Relaxed point defects in MgZn3O4 (R3m)

Each is one defect in a periodic cell, named by the atoms that it adds and removes. Nearby atoms may have rearranged, and its site needn't be the most stable one. Unless it was free, the lattice is the bulk crystal's, which may come from another functional.

Zn in place of one O atom (Mg9O35Zn28, charge +2), relaxed in r2SCAN+rVV10:
72
Lattice="-9.6852 0 0 -4.8426 8.3876 0 -1.6142 -0.932 -10.3764" pbc="T T T"
Mg -8.087 -0.914 -10.374
Mg -9.678 1.841 -10.373
Mg -11.311 4.653 -10.336
Mg -8.065 4.665 -10.31
Mg -9.677 7.458 -10.311
Mg -6.454 7.458 -10.306
O -6.476 1.85 -8.476
O -9.677 1.846 -8.428
O -3.237 1.865 -8.427
O -4.845 4.65 -8.429
O -11.304 4.656 -8.382
O -12.922 7.469 -8.429
O -8.073 4.686 -8.334
O -9.66 7.437 -8.336
O -6.493 7.432 -8.331
Zn -11.296 0.948 -7.823
Zn -8.069 0.93 -7.773
Zn -4.872 0.954 -7.831
Zn -12.923 3.721 -7.771
Zn -9.695 3.691 -7.809
Zn -6.45 3.687 -7.832
Zn -14.509 6.515 -7.823
Zn -11.332 6.53 -7.81
Zn -8.079 6.515 -7.675
O -8.067 0.935 -5.805
O -11.245 0.968 -5.832
O -4.9 0.971 -5.842
O -12.91 3.733 -5.787
O -9.682 3.671 -5.821
O -6.455 3.66 -5.843
O -14.476 6.552 -5.831
O -11.348 6.556 -5.82
Zn -3.233 0.297 -5.315
Zn -6.222 5.447 -5.325
Zn -9.895 5.471 -5.325
Zn -9.663 0.013 -5.165
Zn -6.474 0.016 -5.162
Zn -11.302 2.807 -5.153
Zn -8.068 2.773 -5.163
Zn -4.831 2.807 -5.159
Zn -12.91 5.589 -5.153
Zn -8.062 6.531 -4.304
O -3.223 -0.091 -3.248
O -9.669 0.01 -3.198
O -6.466 0.001 -3.196
O -11.292 2.79 -3.186
O -8.076 2.788 -3.195
O -4.833 2.8 -3.193
O -12.916 5.602 -3.186
O -9.607 5.639 -3.232
O -6.533 5.642 -3.245
Zn -6.459 1.863 -2.571
Zn -3.223 1.851 -2.561
Zn -11.298 4.66 -2.569
Zn -4.851 4.668 -2.563
Zn -9.678 1.857 -2.521
Zn -12.915 7.465 -2.522
Zn -8.069 4.551 -2.429
Zn -9.78 7.51 -2.43
Zn -6.348 7.514 -2.426
O -3.226 1.838 -0.612
O -9.687 1.852 -0.565
O -6.461 1.862 -0.622
O -11.287 4.668 -0.62
O -4.865 4.676 -0.612
O -12.926 7.463 -0.565
O -8.065 4.663 -0.52
O -9.679 7.46 -0.521
O -6.454 7.458 -0.522
Mg -4.849 2.792 -0.056
Mg -1.62 2.799 -0.019
Mg -3.229 5.586 -0.021

Zn in place of one O atom (Mg9O35Zn28, charge +4), relaxed in r2SCAN+rVV10:
72
Lattice="-9.6852 0 0 -4.8426 8.3876 0 -1.6142 -0.932 -10.3764" pbc="T T T"
Mg -12.909 1.867 -10.374
Mg -14.523 4.662 -10.374
Mg -11.25 -0.905 -10.337
Mg -8.091 -0.915 -10.35
Mg -4.868 -0.905 -10.349
Mg -9.679 1.836 -10.349
Mg -8.061 4.623 -10.346
Mg -11.31 4.653 -10.329
O -6.472 1.857 -8.451
O -9.682 1.851 -8.408
O -3.236 1.864 -8.411
O -11.303 4.658 -8.379
O -8.071 4.652 -8.371
O -4.847 4.653 -8.411
O -12.923 7.466 -8.409
O -9.692 7.461 -8.375
O -6.453 7.458 -8.362
Zn -8.074 6.523 -8.093
Zn -8.071 0.931 -7.789
Zn -11.298 0.956 -7.824
Zn -4.867 0.959 -7.84
Zn -12.921 3.724 -7.786
Zn -9.699 3.699 -7.827
Zn -6.446 3.695 -7.835
Zn -14.506 6.512 -7.821
Zn -11.331 6.526 -7.829
O -11.25 0.928 -5.828
O -8.079 0.93 -5.823
O -4.896 0.93 -5.842
O -12.916 3.726 -5.788
O -9.657 3.683 -5.835
O -6.487 3.682 -5.837
O -14.507 6.569 -5.825
O -11.324 6.573 -5.837
Zn -9.648 0.021 -5.159
Zn -6.506 0.023 -5.187
Zn -3.233 0.512 -5.162
Zn -8.076 2.742 -5.18
Zn -11.29 2.791 -5.204
Zn -4.854 2.788 -5.211
Zn -10.13 5.336 -5.171
Zn -6.008 5.327 -5.153
Zn -12.912 5.602 -5.205
Zn -8.058 6.533 -4.014
O -3.219 -0.078 -3.254
O -9.603 5.64 -3.278
O -6.524 5.642 -3.251
O -9.666 0.012 -3.2
O -6.487 0.02 -3.234
O -11.284 2.799 -3.234
O -8.07 2.761 -3.228
O -4.842 2.797 -3.242
O -12.904 5.602 -3.234
Zn -6.455 1.863 -2.551
Zn -9.68 1.864 -2.529
Zn -3.221 1.943 -2.539
Zn -11.355 4.627 -2.523
Zn -4.77 4.625 -2.535
Zn -12.91 7.459 -2.533
Zn -8.078 4.454 -2.402
Zn -9.868 7.553 -2.404
Zn -6.284 7.555 -2.349
O -9.684 1.867 -0.585
O -6.458 1.863 -0.612
O -3.224 1.859 -0.624
O -11.286 4.668 -0.613
O -4.846 4.667 -0.622
O -12.91 7.455 -0.588
O -8.074 4.658 -0.536
O -9.688 7.454 -0.538
O -6.452 7.458 -0.465
Mg -4.851 2.79 -0.026

Zn in place of one O atom (Mg9O35Zn28, charge -2), loosely relaxed in r2SCAN+rVV10:
72
Lattice="-9.6852 0 0 -4.8426 8.3876 0 -1.6142 -0.932 -10.3764" pbc="T T T"
Mg -12.91 1.879 -10.362
Mg -14.518 4.654 -10.357
Mg -11.304 4.655 -10.37
Mg -12.937 7.452 -10.374
Mg -6.45 1.87 -10.281
Mg -6.518 7.422 -10.189
O -8.157 4.302 -8.751
O -10.004 7.518 -8.727
O -9.738 1.739 -8.442
O -3.25 1.843 -8.405
O -11.315 4.636 -8.414
O -4.868 4.633 -8.4
O -13.024 7.44 -8.422
O -6.437 1.853 -8.331
Zn -8.875 6.011 -8.156
O -6.51 7.409 -8.201
Zn -8.069 0.917 -7.763
Zn -9.738 3.559 -7.76
Zn -11.439 6.531 -7.755
Zn -4.833 0.818 -7.728
Zn -11.354 0.954 -7.652
Zn -12.948 3.693 -7.729
Zn -6.539 3.753 -7.737
Zn -14.535 6.449 -7.665
Zn -7.58 6.914 -6.556
O -8.03 0.94 -5.797
O -9.621 3.717 -5.817
O -12.883 3.766 -5.766
O -6.438 3.851 -5.758
O -11.252 6.564 -5.804
O -4.745 0.914 -5.739
O -11.197 1.085 -5.698
O -14.425 6.523 -5.701
Zn -9.446 5.689 -5.544
Zn -6.405 0.039 -5.16
Zn -8.007 2.809 -5.163
Zn -4.849 2.812 -5.226
Zn -9.644 0.027 -5.147
Zn -11.24 2.925 -5.099
Zn -12.807 5.611 -5.118
Zn -3.092 0.091 -4.89
Zn -6.419 5.687 -4.908
O -9.629 5.628 -3.442
O -9.664 0.008 -3.158
O -6.481 0.019 -3.17
O -8.062 2.757 -3.173
O -4.836 2.805 -3.234
O -11.235 2.862 -3.121
O -12.829 5.637 -3.142
O -3.226 0.085 -2.898
O -6.391 5.569 -2.91
Zn -8.132 4.641 -2.664
Zn -9.726 7.41 -2.656
Zn -4.704 4.619 -2.563
Zn -11.172 4.745 -2.576
Zn -9.669 1.85 -2.504
Zn -6.42 1.882 -2.543
Zn -3.206 2.02 -2.536
Zn -12.916 7.486 -2.484
Zn -6.409 7.492 -2.515
O -8.171 4.603 -0.687
O -9.78 7.397 -0.68
O -6.435 1.871 -0.559
O -3.232 1.951 -0.586
O -4.763 4.612 -0.608
O -11.286 4.673 -0.597
O -9.71 1.801 -0.522
O -6.483 7.436 -0.509
O -12.975 7.468 -0.508
Mg -3.319 0.038 -0.285
Mg -6.466 5.486 -0.306
Mg -8.087 2.768 -0.015

Zn in place of one O atom (Mg9O35Zn28, charge -4), loosely relaxed in r2SCAN+rVV10:
72
Lattice="-9.6852 0 0 -4.8426 8.3876 0 -1.6142 -0.932 -10.3764" pbc="T T T"
Mg -8.09 -0.928 -10.372
Mg -6.514 1.845 -10.293
Mg -3.283 1.783 -10.3
Mg -4.968 4.683 -10.263
O -9.637 1.8 -8.563
O -11.345 4.642 -8.573
O -8.034 4.713 -8.501
O -6.317 7.539 -8.48
O -3.197 1.826 -8.355
O -12.882 7.493 -8.424
O -9.632 7.47 -8.449
O -6.435 1.893 -8.348
O -4.876 4.709 -8.326
Zn -9.705 3.697 -8.053
Zn -11.277 6.488 -7.857
Zn -7.947 6.607 -7.939
Zn -12.914 3.731 -7.773
Zn -4.83 0.912 -7.704
Zn -11.216 0.981 -7.682
Zn -8.072 0.952 -7.699
Zn -6.496 3.76 -7.692
Zn -14.464 6.575 -7.667
O -9.525 3.564 -6.167
O -7.708 6.696 -6.011
O -11.11 6.544 -5.933
O -4.759 0.944 -5.753
O -12.886 3.741 -5.821
O -7.952 0.972 -5.741
O -11.185 1.081 -5.717
O -6.386 3.787 -5.739
O -14.307 6.569 -5.713
Zn -9.224 5.513 -5.634
Zn -6.358 -0.058 -5.14
Zn -9.59 0.069 -5.104
Zn -3.104 0.066 -5.134
Zn -4.776 2.812 -5.15
Zn -8.045 2.869 -5.094
Zn -6.27 5.66 -5.114
Zn -11.15 3.067 -5.03
Zn -12.643 5.561 -5.01
Zn -10.273 5.273 -3.708
O -6.409 -0.067 -3.151
O -3.274 -0.081 -3.162
O -4.937 2.741 -3.17
O -9.628 0.063 -3.113
O -8.082 2.876 -3.101
O -13.305 5.592 -3.075
O -6.479 5.671 -3.145
O -11.519 2.582 -3.046
Zn -8.233 4.896 -2.715
Zn -6.553 1.783 -2.588
Zn -9.747 1.972 -2.59
Zn -12.875 7.399 -2.553
Zn -6.421 7.535 -2.58
Zn -3.431 1.712 -2.481
Zn -5.082 4.538 -2.474
Zn -9.669 7.191 -2.523
Zn -11.805 4.474 -2.332
O -9.732 1.894 -0.589
O -6.464 1.851 -0.592
O -8.107 4.681 -0.614
O -6.439 7.498 -0.574
O -3.31 1.839 -0.499
O -4.92 4.625 -0.503
O -12.919 7.438 -0.547
O -9.706 7.475 -0.507
O -11.506 4.571 -0.382
Mg -9.811 5.549 -0.184
Mg -8.089 2.805 -0.135
Mg -6.517 5.622 -0.069
Mg -9.653 0.045 -0.048
Mg -8.09 8.363 -0.008

Zn in place of one O atom (Mg9O35Zn28, charge +3, atomic moments summing to 0.7 μB), relaxed in r2SCAN+rVV10:
72
Lattice="-9.6852 0 0 -4.8426 8.3876 0 -1.6142 -0.932 -10.3764" pbc="T T T"
Mg -8.088 -0.915 -10.361
Mg -9.679 1.84 -10.361
Mg -11.265 -0.912 -10.34
Mg -4.858 -0.915 -10.346
Mg -8.064 4.637 -10.345
Mg -11.308 4.655 -10.335
O -6.472 1.855 -8.457
O -9.679 1.848 -8.416
O -3.234 1.866 -8.42
O -11.301 4.658 -8.383
O -8.071 4.653 -8.369
O -4.844 4.654 -8.42
O -12.924 7.468 -8.417
O -9.689 7.46 -8.371
O -6.458 7.454 -8.363
Zn -8.076 6.52 -8.013
Zn -8.069 0.931 -7.779
Zn -11.297 0.955 -7.814
Zn -4.865 0.961 -7.829
Zn -12.919 3.724 -7.779
Zn -9.699 3.694 -7.815
Zn -6.442 3.693 -7.827
Zn -14.505 6.512 -7.813
Zn -11.333 6.527 -7.817
O -8.074 0.931 -5.811
O -11.252 0.95 -5.822
O -4.894 0.954 -5.837
O -12.911 3.731 -5.788
O -9.668 3.679 -5.826
O -6.467 3.674 -5.835
O -14.49 6.558 -5.822
O -11.334 6.565 -5.827
Zn -9.657 0.017 -5.16
Zn -6.49 0.021 -5.173
Zn -3.233 0.415 -5.193
Zn -11.296 2.802 -5.172
Zn -8.071 2.757 -5.171
Zn -4.838 2.801 -5.178
Zn -10.025 5.396 -5.206
Zn -6.103 5.382 -5.193
Zn -12.908 5.594 -5.174
Zn -8.064 6.529 -4.222
O -3.225 -0.096 -3.227
O -9.672 0.008 -3.196
O -6.475 0.011 -3.214
O -11.292 2.793 -3.206
O -8.072 2.775 -3.212
O -4.838 2.798 -3.213
O -12.913 5.599 -3.207
O -9.607 5.638 -3.241
O -6.539 5.642 -3.226
Zn -6.458 1.863 -2.557
Zn -9.679 1.861 -2.531
Zn -3.226 1.891 -2.546
Zn -11.33 4.642 -2.54
Zn -4.816 4.646 -2.545
Zn -12.912 7.462 -2.534
Zn -8.084 4.508 -2.422
Zn -9.824 7.52 -2.423
Zn -6.327 7.526 -2.393
O -9.684 1.865 -0.582
O -6.457 1.865 -0.613
O -3.224 1.853 -0.616
O -11.285 4.669 -0.613
O -4.851 4.67 -0.616
O -12.913 7.458 -0.584
O -8.072 4.657 -0.532
O -9.688 7.457 -0.533
O -6.45 7.459 -0.488
Mg -11.298 2.801 -0.009
Mg -4.847 2.793 -0.036
Mg -12.909 5.591 -0.009

Zn in place of one O atom (Mg9O35Zn28, charge -1, atomic moments summing to 0.6 μB), loosely relaxed in r2SCAN+rVV10:
72
Lattice="-9.6852 0 0 -4.8426 8.3876 0 -1.6142 -0.932 -10.3764" pbc="T T T"
Mg -12.909 1.88 -10.357
Mg -14.516 4.655 -10.358
Mg -11.303 4.657 -10.372
Mg -6.449 1.871 -10.27
Mg -6.519 7.422 -10.194
O -8.154 4.306 -8.733
O -10 7.528 -8.714
O -9.736 1.744 -8.435
O -3.252 1.845 -8.395
O -11.313 4.64 -8.411
O -4.871 4.636 -8.395
O -13.027 7.45 -8.426
O -6.437 1.861 -8.315
Zn -8.88 6.018 -8.162
O -6.528 7.41 -8.195
Zn -8.07 0.92 -7.762
Zn -9.742 3.564 -7.762
Zn -11.447 6.536 -7.764
Zn -4.835 0.828 -7.732
Zn -11.35 0.954 -7.666
Zn -12.947 3.7 -7.738
Zn -6.537 3.76 -7.732
Zn -14.538 6.459 -7.682
Zn -7.568 6.878 -6.564
O -8.023 0.95 -5.793
O -9.626 3.716 -5.817
O -12.885 3.758 -5.772
O -11.265 6.57 -5.812
O -4.728 0.898 -5.738
O -11.213 1.067 -5.708
O -6.436 3.858 -5.744
O -14.421 6.526 -5.716
Zn -9.476 5.689 -5.55
Zn -9.641 0.028 -5.151
Zn -6.404 0.036 -5.158
Zn -8.012 2.814 -5.159
Zn -4.843 2.804 -5.226
Zn -11.243 2.913 -5.108
Zn -12.809 5.607 -5.125
Zn -3.078 0.065 -4.883
Zn -6.389 5.7 -4.893
O -9.627 5.627 -3.45
O -9.666 0.01 -3.167
O -6.478 0.023 -3.175
O -8.061 2.762 -3.176
O -4.835 2.801 -3.24
O -12.832 5.631 -3.151
O -11.239 2.857 -3.134
O -3.225 0.083 -2.909
O -6.389 5.561 -2.916
Zn -8.135 4.644 -2.654
Zn -9.726 7.407 -2.65
Zn -4.7 4.613 -2.551
Zn -11.172 4.741 -2.577
Zn -9.67 1.85 -2.501
Zn -6.421 1.884 -2.533
Zn -3.206 2.017 -2.526
Zn -12.917 7.484 -2.491
Zn -6.406 7.488 -2.508
O -8.167 4.605 -0.684
O -9.777 7.401 -0.681
O -6.433 1.875 -0.558
O -3.232 1.952 -0.582
O -4.763 4.611 -0.603
O -11.285 4.672 -0.601
O -9.709 1.804 -0.525
O -6.485 7.434 -0.508
O -12.975 7.469 -0.517
Mg -3.318 0.04 -0.277
Mg -6.464 5.484 -0.291
Mg -8.087 2.77 -0.011
Mg -11.324 8.385 -0.004

One Zn vacancy (Mg19O76Zn56, charge -2), relaxed in r2SCAN+rVV10:
151
Lattice="-3.2284 -7.4557 10.3764 -8.071 -0.932 -10.3764 4.8426 -6.5237 -10.3764" pbc="T T T"
O -3.23 -7.455 -18.959
O -4.834 -8.368 -16.236
O -1.63 -8.39 -16.243
O -3.217 -5.606 -16.241
Zn -3.239 -9.308 -15.583
Zn -4.832 -6.511 -15.586
Zn -1.612 -6.538 -15.591
O -4.833 -12.082 -13.573
O -3.226 -9.303 -13.597
O -4.835 -6.526 -13.598
O -1.621 -6.531 -13.602
O 1.592 -6.534 -13.583
O -6.438 -3.741 -13.574
Zn -4.837 -10.236 -12.951
Zn -0.006 -7.459 -12.956
Zn -3.229 -7.45 -12.953
Zn -4.838 -4.663 -12.955
O -4.825 -10.227 -10.976
O -1.612 -10.248 -10.991
O -6.459 -7.455 -10.986
O -3.228 -7.453 -10.98
O -0.024 -7.453 -10.981
O -4.833 -4.683 -10.981
O -1.612 -4.661 -10.994
O -6.452 -12.951 -10.937
O 3.145 -7.499 -10.94
O -6.376 -1.914 -10.939
Mg -4.821 -12.098 -10.389
Mg -6.451 -9.318 -10.392
Mg -3.214 -9.313 -10.385
Mg -0.001 -9.315 -10.394
Mg -4.847 -6.536 -10.386
Mg -1.622 -6.515 -10.389
Mg 1.593 -6.514 -10.387
Mg -6.453 -3.752 -10.387
Mg -3.229 -3.734 -10.402
O -1.608 -12.114 -8.468
O -8.077 -6.533 -8.457
O -0.004 -3.724 -8.468
O -4.819 -12.113 -8.427
O -6.452 -9.327 -8.43
O -3.215 -9.321 -8.426
O 0.005 -9.312 -8.432
O -4.85 -6.536 -8.427
O -1.619 -6.517 -8.43
O 1.602 -6.503 -8.425
O -6.467 -3.751 -8.426
O -3.237 -3.733 -8.44
Zn -6.454 -13.078 -7.863
Zn 3.253 -7.437 -7.858
Zn -6.485 -1.851 -7.865
Zn -3.198 -13.05 -7.777
Zn -4.837 -10.256 -7.778
Zn -1.597 -10.278 -7.776
Zn -6.489 -7.458 -7.774
Zn -3.229 -7.456 -7.778
Zn 0.002 -7.45 -7.777
Zn -8.088 -4.687 -7.77
Zn -4.849 -4.664 -7.78
Zn -1.6 -4.637 -7.781
Zn 1.599 -4.631 -7.771
O -3.239 -13.061 -5.808
O -8.038 -10.267 -5.804
O -4.814 -10.271 -5.805
O -1.605 -10.221 -5.808
O 1.616 -10.213 -5.803
O -6.427 -7.475 -5.806
O -3.224 -7.456 -5.807
O 0.007 -7.422 -5.805
O -4.87 -4.674 -5.808
O -1.643 -4.671 -5.813
O 1.631 -4.655 -5.802
O -8.072 -4.639 -5.802
O -3.261 -1.886 -5.813
Zn -6.44 -11.205 -5.205
Zn -3.184 -11.205 -5.195
Zn 0.033 -11.229 -5.201
Zn -8.111 -8.392 -5.193
Zn -4.832 -8.408 -5.189
Zn -1.596 -8.374 -5.189
Zn 1.629 -8.362 -5.197
Zn -6.492 -5.616 -5.193
Zn -3.246 -5.586 -5.189
Zn -0.002 -5.543 -5.193
Zn -4.869 -2.801 -5.206
Zn -1.596 -2.753 -5.2
O -6.441 -11.205 -3.217
O -3.21 -11.191 -3.209
O 0.003 -11.154 -3.208
O -8.038 -8.399 -3.201
O -4.825 -8.402 -3.208
O -1.602 -8.371 -3.21
O 1.625 -8.363 -3.21
O -6.464 -5.596 -3.207
O -3.244 -5.594 -3.211
O -0.003 -5.575 -3.208
O -4.86 -2.799 -3.218
O -1.637 -2.811 -3.209
Zn -4.821 -12.126 -2.588
Zn -1.581 -12.129 -2.59
Zn 1.62 -12.083 -2.588
Zn -9.659 -9.328 -2.589
Zn -6.443 -9.338 -2.587
Zn -3.203 -9.326 -2.59
Zn 0.013 -9.309 -2.579
Zn -8.089 -6.538 -2.59
Zn -4.853 -6.536 -2.59
Zn -1.619 -6.506 -2.587
Zn 1.611 -6.5 -2.581
Zn -6.471 -3.732 -2.585
Zn -3.239 -3.727 -2.58
Zn -0.005 -3.699 -2.584
Zn -1.636 -0.945 -2.591
O -1.61 -12.111 -0.615
O -6.436 -9.333 -0.614
O -3.218 -9.318 -0.623
O 0.002 -9.297 -0.608
O -8.065 -6.524 -0.614
O -4.841 -6.529 -0.622
O -1.619 -6.519 -0.622
O -3.246 -3.738 -0.609
O -0.006 -3.73 -0.609
Mg -3.224 -11.179 -0.038
Mg -0.008 -11.162 -0.01
Mg -8.045 -8.389 -0.021
Mg -4.832 -8.391 -0.036
Mg -1.616 -8.378 -0.028
Mg -6.451 -5.595 -0.038
Mg -3.233 -5.598 -0.027
Mg -0.008 -5.593 -0.027
Mg -1.627 -2.813 -0.008
O -8.06 -8.387 1.941
O -4.846 -8.394 1.913
O -1.612 -8.387 1.916
O -3.227 -5.591 1.917
O -0.008 -11.172 1.95
O -1.619 -2.807 1.952
Zn -6.445 -9.314 2.597
Zn -3.231 -9.289 2.642
Zn -0.02 -9.309 2.606
Zn -4.817 -6.546 2.638
Zn -3.227 -3.751 2.607
Zn -1.651 -6.548 2.663
O -3.233 -9.438 4.53
O -4.949 -6.464 4.526
O -1.504 -6.461 4.548
Zn -1.64 -10.194 5.186
Zn -6.406 -7.464 5.178
Zn -1.639 -4.695 5.186
O -3.227 -7.451 7.771
Mg -3.228 -7.455 10.081
